Relaxed crystal structures

La2CuAl (P21/m), relaxed in r2SCAN:
{"group": "P2_1/m", "cell": {"a": 5.496, "b": 4.479, "c": 8.821, "beta": 97.12}, "sites": [["La", "2e", 0.2238, 0.25, 0.4395], ["La", "2e", 0.7333, 0.25, 0.908], ["Cu", "2e", 0.1819, 0.25, 0.7853], ["Al", "2e", 0.6895, 0.25, 0.2634]]}

Cu3In2 (P-3m1), relaxed in r2SCAN:
{"group": "P-3m1", "cell": {"a": 4.229, "c": 5.365}, "sites": [["Cu", "1a", 0, 0, 0], ["Cu", "2d", "1/3", "2/3", 0.137], ["In", "2d", "1/3", "2/3", 0.6564]]}

Ho3Cu2Ga3 (Cmcm), relaxed in r2SCAN:
{"group": "Cmcm", "cell": {"a": 4.273, "b": 10.218, "c": 14.341}, "sites": [["Ho", "4c", 0, 0.1287, 0.25], ["Ho", "8f", 0, 0.4034, 0.1072], ["Cu", "8f", 0, 0.3004, 0.6007], ["Ga", "4c", 0, 0.8355, 0.25], ["Ga", "8f", 0, 0.1157, 0.0392]]}

LaCuIn5 (P4/mmm), relaxed in r2SCAN:
{"group": "P4/mmm", "cell": {"a": 4.759, "c": 7.576}, "sites": [["La", "1a", 0, 0, 0], ["Cu", "1b", 0, 0, 0.5], ["In", "1c", 0.5, 0.5, 0], ["In", "4i", 0, 0.5, 0.306]]}

Cu2Au3 (I4/mmm), relaxed in r2SCAN:
{"group": "I4/mmm", "cell": {"a": 2.869, "c": 18.397}, "sites": [["Cu", "4e", 0, 0, 0.404], ["Au", "2a", 0, 0, 0], ["Au", "4e", 0, 0, 0.1909]]}

Sc5Cu2 (I4/mmm), relaxed in r2SCAN:
{"group": "I4/mmm", "cell": {"a": 3.238, "c": 27.506}, "sites": [["Sc", "2a", 0, 0, 0], ["Sc", "4e", 0, 0, 0.4121], ["Sc", "4e", 0, 0, 0.2946], ["Cu", "4e", 0, 0, 0.1455]]}

Sc4CuAg2 (I4/mmm), relaxed in r2SCAN:
{"group": "I4/mmm", "cell": {"a": 3.334, "c": 24.91}, "sites": [["Cu", "2a", 0, 0, 0], ["Sc", "4e", 0, 0, 0.4374], ["Sc", "4e", 0, 0, 0.2951], ["Ag", "4e", 0, 0, 0.1346]]}
